Relaxed structures from a DFT study of the Al vacancy at the threading edge (a-type) dislocation in AlN (P63mc)

They can include metastable forms and reference structures, such as a clean host or a free molecule. Learned potentials proposed many of the starting structures, and made any amorphous part.

The defect in the dipole's cell (Al339N340, charge +2, net moment 1 μB), relaxed in r2SCAN:
679
Lattice="26.4386 0 -0.0002 1.6211 26.9622 -0.0001 0 0 9.9566" pbc="T T T"
Al 23.711 13.51 0
Al 22.283 16.188 0.004
Al 25.139 16.22 0.005
N 23.718 18.372 0.073
N 11.789 8.792 1.848
N 9.008 9.06 1.813
N 10.505 11.64 1.85
N 18.877 0.218 1.898
N 22.144 0.158 1.897
N 25.42 0.208 1.898
N 2.311 0.368 1.895
N 15.569 0.386 1.896
N 5.648 0.551 1.895
N 8.954 0.646 1.896
N 12.251 0.571 1.896
N 20.539 2.832 1.892
N 23.774 2.819 1.892
N 0.597 2.893 1.893
N 17.29 2.928 1.893
N 3.912 3.055 1.894
N 13.992 3.1 1.894
N 7.278 3.273 1.896
N 10.636 3.303 1.897
N 18.99 5.539 1.889
N 22.171 5.478 1.888
N 25.359 5.498 1.888
N 2.14 5.604 1.892
N 15.782 5.673 1.894
N 5.429 5.816 1.899
N 12.497 5.891 1.901
N 8.992 6.244 1.924
N 20.665 8.199 1.881
N 23.729 8.165 1.881
N 26.787 8.237 1.88
N 17.629 8.325 1.881
N 3.353 8.417 1.876
N 14.65 8.516 1.875
N 6.238 8.708 1.852
N 22.215 10.874 1.877
N 25.204 10.895 1.876
N 19.246 10.999 1.877
N 1.716 11.069 1.875
N 16.314 11.204 1.876
N 4.616 11.339 1.869
N 13.409 11.427 1.865
N 7.507 11.611 1.851
N 23.708 13.543 1.875
N 20.777 13.65 1.873
N 26.629 13.703 1.873
N 17.877 13.899 1.881
N 3.079 13.997 1.878
N 14.953 14.098 1.873
N 6.007 14.225 1.867
N 9.007 14.317 1.862
N 12.011 14.27 1.865
N 22.294 16.231 1.858
N 25.118 16.273 1.862
N 19.458 16.583 1.891
N 1.518 16.654 1.891
N 16.515 16.777 1.878
N 4.475 16.865 1.876
N 13.542 16.925 1.873
N 7.485 16.978 1.871
N 10.522 16.997 1.871
N 21.273 19.231 1.87
N 26.179 19.271 1.867
N 18.214 19.435 1.871
N 2.806 19.489 1.87
N 5.879 19.611 1.878
N 15.17 19.566 1.879
N 8.983 19.668 1.878
N 12.087 19.652 1.878
N 23.748 21.655 1.925
N 20.29 21.93 1.91
N 27.22 21.961 1.907
N 16.982 22.137 1.895
N 4.102 22.166 1.893
N 7.344 22.281 1.888
N 10.554 22.315 1.887
N 13.757 22.264 1.889
N 22.105 24.456 1.907
N 25.409 24.46 1.907
N 18.769 24.642 1.9
N 2.326 24.651 1.899
N 5.654 24.832 1.893
N 15.462 24.829 1.894
N 8.937 24.939 1.892
N 12.193 24.939 1.892
Al 18.897 2.033 2.471
Al 22.152 1.972 2.472
Al 25.415 2.02 2.471
Al 2.284 2.168 2.472
Al 15.607 2.192 2.471
Al 5.626 2.357 2.471
Al 12.282 2.383 2.471
Al 8.961 2.465 2.471
Al 20.566 4.632 2.473
Al 23.768 4.618 2.473
Al 0.551 4.69 2.474
Al 17.356 4.729 2.473
Al 3.822 4.846 2.476
Al 14.097 4.896 2.474
Al 7.167 5.06 2.499
Al 10.734 5.105 2.489
Al 19.104 7.334 2.477
Al 22.187 7.269 2.477
Al 25.283 7.288 2.478
Al 1.919 7.393 2.479
Al 16.06 7.467 2.477
Al 4.927 7.584 2.479
Al 13.085 7.657 2.477
Al 7.774 7.899 2.478
Al 10.285 7.957 2.487
Al 23.717 9.944 2.481
Al 20.694 9.981 2.48
Al 26.733 10.019 2.479
Al 17.712 10.119 2.477
Al 3.258 10.209 2.475
Al 14.777 10.316 2.472
Al 6.158 10.489 2.467
Al 11.883 10.563 2.466
Al 9.016 10.759 2.464
Al 22.212 12.632 2.487
Al 25.214 12.653 2.486
Al 1.727 12.847 2.478
Al 19.249 12.777 2.48
Al 16.34 13.002 2.474
Al 4.623 13.127 2.472
Al 13.425 13.212 2.469
Al 7.533 13.362 2.47
Al 10.499 13.39 2.469
Al 23.717 15.258 2.515
Al 20.754 15.391 2.496
Al 26.672 15.446 2.495
Al 17.896 15.694 2.48
Al 3.088 15.787 2.479
Al 14.973 15.89 2.472
Al 6.019 15.999 2.473
Al 12.011 16.044 2.47
Al 9.011 16.086 2.47
Al 22.225 17.882 2.526
Al 25.214 17.93 2.521
Al 19.576 18.382 2.469
Al 1.431 18.452 2.471
Al 16.627 18.571 2.47
Al 4.397 18.65 2.471
Al 13.598 18.71 2.469
Al 7.452 18.76 2.469
Al 10.531 18.779 2.469
Al 21.88 20.978 2.479
Al 25.622 21.021 2.477
Al 18.542 21.21 2.469
Al 2.527 21.262 2.469
Al 5.764 21.395 2.469
Al 12.138 21.439 2.468
Al 15.321 21.353 2.468
Al 8.96 21.455 2.468
Al 23.755 23.577 2.455
Al 20.385 23.746 2.469
Al 27.138 23.772 2.47
Al 17.063 23.934 2.47
Al 4.038 23.959 2.47
Al 7.321 24.075 2.469
Al 10.564 24.11 2.469
Al 13.799 24.06 2.469
Al 22.122 26.298 2.471
Al 25.407 26.3 2.471
Al 2.3 26.458 2.471
Al 18.807 26.454 2.471
Al 5.636 26.632 2.47
Al 15.493 26.634 2.47
Al 8.939 26.743 2.469
Al 12.208 26.745 2.469
N 7.739 7.82 4.335
N 10.314 7.855 4.336
N 6.162 10.464 4.35
N 11.882 10.533 4.347
N 9.019 10.73 4.322
N 7.543 13.343 4.347
N 10.495 13.371 4.346
N 22.318 17.97 4.321
N 25.087 18.039 4.317
N 22.153 1.991 4.382
N 25.418 2.045 4.382
N 18.896 2.052 4.382
N 2.285 2.198 4.382
N 15.607 2.214 4.383
N 5.631 2.386 4.386
N 12.28 2.406 4.387
N 8.962 2.488 4.387
N 20.569 4.646 4.377
N 23.768 4.635 4.377
N 0.548 4.71 4.378
N 17.362 4.743 4.378
N 3.818 4.87 4.381
N 14.105 4.913 4.382
N 7.191 5.101 4.388
N 10.727 5.131 4.389
N 19.112 7.334 4.369
N 22.188 7.277 4.37
N 25.278 7.296 4.369
N 1.905 7.393 4.366
N 16.08 7.456 4.366
N 4.897 7.565 4.358
N 13.121 7.628 4.357
N 20.694 9.982 4.367
N 23.717 9.951 4.368
N 26.735 10.02 4.366
N 17.711 10.107 4.365
N 3.261 10.197 4.362
N 14.777 10.295 4.362
N 22.213 12.645 4.368
N 25.218 12.666 4.368
N 1.734 12.843 4.365
N 19.246 12.771 4.366
N 16.332 12.981 4.365
N 4.636 13.107 4.36
N 13.416 13.191 4.357
N 23.719 15.299 4.376
N 20.767 15.409 4.369
N 26.656 15.472 4.369
N 17.892 15.67 4.367
N 3.094 15.767 4.366
N 14.967 15.871 4.364
N 6.025 15.985 4.359
N 12.007 16.032 4.358
N 9.011 16.077 4.356
N 19.568 18.346 4.353
N 1.424 18.424 4.357
N 4.395 18.64 4.367
N 16.626 18.555 4.368
N 13.598 18.704 4.367
N 7.45 18.758 4.366
N 10.53 18.777 4.366
N 21.949 20.886 4.432
N 25.583 20.968 4.424
N 18.574 21.195 4.396
N 2.503 21.256 4.393
N 5.753 21.404 4.38
N 12.142 21.447 4.376
N 15.336 21.357 4.382
N 8.957 21.465 4.376
N 23.76 23.608 4.383
N 20.398 23.754 4.389
N 27.132 23.791 4.388
N 17.072 23.948 4.385
N 4.033 23.98 4.384
N 7.319 24.095 4.381
N 10.565 24.127 4.379
N 13.803 24.076 4.381
N 22.121 26.317 4.388
N 25.412 26.325 4.387
N 2.302 26.486 4.385
N 18.808 26.474 4.385
N 5.638 26.661 4.384
N 15.492 26.656 4.384
N 8.941 26.767 4.383
N 12.208 26.766 4.383
Al 7.282 3.305 4.948
Al 10.635 3.327 4.948
Al 5.423 5.825 4.936
Al 12.513 5.896 4.932
Al 9.004 6.298 4.857
Al 6.246 8.673 4.949
Al 11.784 8.749 4.948
Al 9.014 8.999 4.934
Al 22.145 0.195 4.962
Al 18.869 0.256 4.961
Al 25.431 0.251 4.961
Al 2.32 0.407 4.96
Al 15.561 0.419 4.959
Al 5.654 0.582 4.957
Al 12.246 0.597 4.957
Al 8.955 0.67 4.956
Al 23.776 2.845 4.96
Al 0.602 2.924 4.958
Al 20.538 2.856 4.96
Al 17.287 2.953 4.958
Al 3.916 3.086 4.955
Al 13.99 3.125 4.954
Al 18.993 5.547 4.957
Al 22.172 5.488 4.959
Al 25.357 5.51 4.958
Al 2.134 5.617 4.953
Al 15.792 5.68 4.951
Al 20.663 8.192 4.964
Al 23.728 8.162 4.965
Al 26.787 8.23 4.964
Al 17.629 8.311 4.962
Al 3.353 8.4 4.961
Al 14.655 8.493 4.959
Al 22.211 10.86 4.972
Al 25.212 10.881 4.972
Al 1.734 11.046 4.966
Al 19.233 10.976 4.967
Al 16.299 11.174 4.962
Al 4.639 11.308 4.959
Al 13.396 11.397 4.957
Al 7.527 11.577 4.954
Al 10.497 11.608 4.953
Al 23.71 13.527 4.986
Al 20.756 13.624 4.98
Al 26.654 13.68 4.979
Al 17.847 13.861 4.967
Al 3.115 13.961 4.966
Al 14.931 14.069 4.962
Al 6.033 14.198 4.96
Al 11.998 14.248 4.958
Al 9.013 14.298 4.956
Al 22.267 16.226 5.008
Al 25.144 16.274 5.003
Al 19.405 16.542 4.974
Al 1.573 16.619 4.974
Al 4.503 16.844 4.967
Al 16.488 16.751 4.967
Al 13.528 16.909 4.963
Al 7.496 16.968 4.961
Al 10.52 16.988 4.96
Al 23.678 18.897 5.036
Al 21.08 19.201 5
Al 26.334 19.263 4.999
Al 18.175 19.413 4.979
Al 2.839 19.476 4.978
Al 5.892 19.613 4.966
Al 15.155 19.562 4.967
Al 8.986 19.672 4.962
Al 12.083 19.653 4.963
Al 23.781 21.838 5.027
Al 20.263 21.983 4.992
Al 27.253 22.022 4.987
Al 4.113 22.195 4.969
Al 16.974 22.161 4.97
Al 7.349 22.302 4.963
Al 10.554 22.331 4.961
Al 13.753 22.281 4.963
Al 22.099 24.514 4.967
Al 25.425 24.525 4.967
Al 2.341 24.697 4.965
Al 18.758 24.681 4.965
Al 5.663 24.865 4.962
Al 15.454 24.858 4.962
Al 8.941 24.964 4.96
Al 12.191 24.962 4.96
N 6.239 8.707 6.83
N 11.789 8.791 6.826
N 9.008 9.059 6.792
N 4.618 11.336 6.847
N 13.409 11.425 6.844
N 7.508 11.609 6.83
N 10.505 11.64 6.828
N 6.011 14.222 6.845
N 9.008 14.316 6.841
N 12.01 14.27 6.843
N 7.489 16.978 6.85
N 10.522 16.997 6.849
N 23.69 19.025 6.792
N 18.874 0.225 6.876
N 22.144 0.166 6.876
N 25.424 0.217 6.876
N 2.312 0.37 6.873
N 15.568 0.387 6.874
N 5.648 0.551 6.873
N 8.954 0.647 6.874
N 12.251 0.571 6.874
N 20.539 2.835 6.87
N 23.774 2.823 6.87
N 0.598 2.896 6.871
N 17.289 2.93 6.871
N 3.912 3.056 6.872
N 13.991 3.1 6.872
N 7.278 3.273 6.874
N 10.636 3.303 6.875
N 18.99 5.541 6.867
N 22.171 5.481 6.866
N 25.359 5.5 6.867
N 2.14 5.606 6.87
N 15.782 5.673 6.872
N 5.429 5.816 6.877
N 12.497 5.891 6.879
N 8.992 6.244 6.902
N 20.665 8.203 6.86
N 23.729 8.17 6.86
N 26.786 8.241 6.859
N 17.629 8.326 6.859
N 3.353 8.418 6.854
N 14.649 8.515 6.853
N 22.216 10.884 6.856
N 25.203 10.905 6.855
N 19.246 11.002 6.856
N 1.717 11.073 6.854
N 16.312 11.201 6.855
N 23.707 13.57 6.855
N 20.773 13.663 6.858
N 26.632 13.717 6.858
N 17.868 13.892 6.859
N 3.088 13.991 6.856
N 14.949 14.095 6.851
N 22.272 16.292 6.866
N 25.14 16.335 6.863
N 1.555 16.643 6.862
N 19.419 16.57 6.863
N 16.499 16.772 6.857
N 4.488 16.861 6.854
N 13.536 16.924 6.851
N 21.06 19.216 6.873
N 26.355 19.267 6.874
N 18.167 19.421 6.868
N 2.843 19.478 6.866
N 5.891 19.61 6.859
N 15.154 19.566 6.86
N 8.985 19.669 6.857
N 12.083 19.652 6.857
N 23.77 21.799 6.915
N 20.289 21.941 6.883
N 27.23 21.978 6.883
N 16.982 22.137 6.873
N 4.104 22.167 6.872
N 7.345 22.282 6.866
N 10.554 22.316 6.865
N 13.756 22.265 6.867
N 22.104 24.48 6.886
N 25.416 24.488 6.886
N 18.77 24.645 6.877
N 2.328 24.657 6.877
N 5.655 24.833 6.872
N 15.462 24.83 6.873
N 8.937 24.94 6.87
N 12.194 24.94 6.871
Al 15.607 2.192 7.45
Al 5.626 2.357 7.45
Al 12.282 2.383 7.449
Al 8.961 2.465 7.449
Al 6.159 10.487 7.445
Al 11.883 10.562 7.445
Al 9.016 10.758 7.442
Al 13.423 13.21 7.447
Al 7.535 13.36 7.448
Al 10.499 13.389 7.447
Al 12.009 16.043 7.449
Al 9.012 16.085 7.449
Al 22.352 18.048 7.428
Al 25.064 18.097 7.426
Al 13.59 18.709 7.45
Al 7.458 18.759 7.449
Al 10.53 18.778 7.448
Al 21.907 20.92 7.42
Al 25.616 20.991 7.433
Al 18.547 21.197 7.444
Al 2.525 21.253 7.446
Al 5.765 21.394 7.447
Al 12.138 21.44 7.447
Al 15.321 21.352 7.447
Al 8.96 21.455 7.447
Al 17.066 23.933 7.45
Al 4.037 23.959 7.45
Al 7.321 24.075 7.448
Al 10.564 24.11 7.448
Al 13.799 24.061 7.448
Al 18.807 26.455 7.45
Al 5.636 26.633 7.449
Al 15.493 26.634 7.448
Al 8.939 26.744 7.448
Al 12.208 26.746 7.448
Al 18.896 2.037 7.451
Al 22.153 1.977 7.451
Al 25.417 2.025 7.451
Al 2.285 2.17 7.45
Al 20.566 4.635 7.452
Al 23.768 4.62 7.452
Al 0.552 4.692 7.452
Al 17.355 4.73 7.452
Al 3.822 4.846 7.454
Al 14.097 4.896 7.453
Al 7.167 5.06 7.478
Al 10.734 5.104 7.467
Al 19.104 7.335 7.455
Al 22.187 7.272 7.455
Al 25.282 7.291 7.456
Al 1.919 7.395 7.457
Al 16.06 7.468 7.456
Al 4.927 7.585 7.457
Al 13.085 7.656 7.455
Al 7.774 7.898 7.457
Al 10.285 7.957 7.465
Al 20.695 9.986 7.457
Al 23.717 9.95 7.458
Al 26.732 10.025 7.457
Al 17.712 10.12 7.455
Al 3.258 10.21 7.453
Al 14.776 10.314 7.45
Al 22.214 12.649 7.461
Al 25.212 12.67 7.46
Al 19.25 12.783 7.457
Al 1.726 12.854 7.455
Al 16.336 12.998 7.452
Al 4.627 13.123 7.45
Al 23.718 15.312 7.464
Al 20.759 15.426 7.46
Al 26.664 15.484 7.456
Al 17.884 15.686 7.458
Al 3.099 15.779 7.456
Al 14.965 15.886 7.45
Al 6.026 15.996 7.451
Al 1.452 18.43 7.472
Al 19.544 18.358 7.476
Al 4.414 18.644 7.455
Al 16.606 18.565 7.455
Al 23.759 23.619 7.472
Al 20.391 23.747 7.452
Al 27.137 23.778 7.453
Al 22.119 26.309 7.452
Al 25.411 26.313 7.453
Al 2.301 26.461 7.451
N 19.112 7.333 9.347
N 22.188 7.276 9.348
N 25.278 7.295 9.347
N 1.905 7.392 9.344
N 16.08 7.457 9.344
N 4.897 7.565 9.336
N 13.121 7.628 9.336
N 7.739 7.82 9.314
N 10.314 7.856 9.315
N 23.717 9.949 9.345
N 20.693 9.981 9.345
N 26.737 10.018 9.343
N 17.711 10.108 9.344
N 3.263 10.196 9.34
N 14.778 10.296 9.34
N 6.162 10.465 9.329
N 11.883 10.533 9.325
N 9.019 10.731 9.3
N 22.211 12.639 9.344
N 25.221 12.659 9.344
N 1.738 12.842 9.343
N 19.246 12.773 9.344
N 16.335 12.984 9.345
N 4.635 13.11 9.34
N 13.417 13.192 9.336
N 7.542 13.344 9.326
N 10.495 13.372 9.324
N 23.722 15.273 9.338
N 20.774 15.416 9.341
N 26.659 15.47 9.341
N 3.083 15.773 9.35
N 14.975 15.873 9.344
N 6.021 15.987 9.339
N 12.009 16.033 9.337
N 9.01 16.077 9.335
N 13.61 18.704 9.349
N 7.442 18.758 9.347
N 10.531 18.777 9.346
N 22.153 1.989 9.362
N 25.417 2.042 9.361
N 18.897 2.051 9.362
N 2.286 2.197 9.361
N 15.607 2.214 9.361
N 5.631 2.386 9.365
N 12.28 2.406 9.365
N 8.962 2.488 9.365
N 20.569 4.645 9.355
N 23.768 4.633 9.355
N 0.548 4.709 9.356
N 17.362 4.742 9.357
N 3.818 4.87 9.36
N 14.105 4.913 9.361
N 7.191 5.101 9.366
N 10.727 5.131 9.368
N 17.909 15.679 9.352
N 22.548 17.99 9.368
N 24.898 18.026 9.368
N 1.323 18.421 9.37
N 19.694 18.352 9.374
N 4.365 18.638 9.353
N 16.665 18.555 9.356
N 21.892 20.96 9.364
N 25.608 21.004 9.37
N 18.575 21.2 9.367
N 2.497 21.257 9.367
N 5.749 21.402 9.358
N 12.144 21.446 9.354
N 15.339 21.355 9.36
N 8.956 21.464 9.354
N 23.757 23.581 9.402
N 20.39 23.765 9.371
N 27.134 23.794 9.371
N 17.071 23.948 9.364
N 4.032 23.978 9.364
N 7.319 24.093 9.359
N 10.565 24.126 9.358
N 13.803 24.075 9.36
N 22.122 26.312 9.37
N 25.409 26.317 9.371
N 2.302 26.485 9.364
N 18.806 26.476 9.365
N 5.638 26.66 9.363
N 15.492 26.656 9.363
N 8.94 26.766 9.361
N 12.208 26.766 9.361
Al 9.004 6.298 9.835
Al 22.145 0.191 9.94
Al 25.429 0.246 9.939
Al 18.869 0.252 9.939
Al 2.32 0.406 9.938
Al 15.561 0.419 9.938
Al 5.654 0.582 9.936
Al 12.246 0.597 9.935
Al 8.955 0.67 9.934
Al 23.776 2.843 9.938
Al 0.601 2.922 9.936
Al 20.538 2.854 9.938
Al 17.287 2.952 9.936
Al 3.916 3.085 9.933
Al 13.99 3.125 9.933
Al 7.282 3.305 9.927
Al 10.635 3.326 9.927
Al 18.993 5.547 9.935
Al 22.171 5.487 9.937
Al 25.357 5.509 9.936
Al 2.135 5.616 9.931
Al 15.792 5.68 9.929
Al 5.423 5.825 9.914
Al 12.513 5.896 9.91
Al 20.663 8.191 9.941
Al 23.728 8.16 9.942
Al 26.788 8.228 9.941
Al 17.629 8.312 9.94
Al 3.353 8.4 9.939
Al 14.655 8.494 9.937
Al 6.246 8.673 9.928
Al 11.784 8.749 9.927
Al 9.014 8.999 9.912
Al 22.21 10.855 9.948
Al 25.213 10.875 9.948
Al 1.735 11.044 9.943
Al 19.233 10.977 9.944
Al 16.3 11.176 9.94
Al 4.638 11.309 9.937
Al 13.396 11.398 9.936
Al 7.527 11.577 9.932
Al 10.497 11.608 9.932
Al 20.758 13.623 9.948
Al 26.656 13.673 9.947
Al 17.852 13.866 9.945
Al 3.112 13.964 9.943
Al 14.933 14.071 9.94
Al 6.033 14.199 9.939
Al 11.999 14.248 9.937
Al 9.013 14.298 9.935
Al 4.495 16.844 9.946
Al 16.5 16.752 9.946
Al 13.533 16.909 9.942
Al 7.494 16.968 9.941
Al 10.521 16.987 9.939
Al 21.268 19.254 9.946
Al 26.184 19.292 9.946
Al 18.24 19.415 9.938
Al 2.787 19.475 9.939
Al 5.876 19.611 9.943
Al 15.176 19.561 9.943
Al 8.983 19.671 9.941
Al 12.088 19.652 9.941
Al 23.75 21.717 9.93
Al 20.281 21.975 9.932
Al 27.231 22.008 9.938
Al 4.106 22.189 9.943
Al 16.98 22.155 9.942
Al 7.347 22.299 9.94
Al 10.555 22.33 9.939
Al 13.755 22.279 9.94
Al 22.1 24.5 9.943
Al 25.417 24.506 9.944
Al 2.338 24.694 9.942
Al 18.759 24.681 9.941
Al 5.662 24.864 9.94
Al 15.455 24.856 9.939
Al 8.941 24.963 9.938
Al 12.191 24.961 9.938
Al 1.555 16.622 9.954
Al 19.43 16.551 9.954
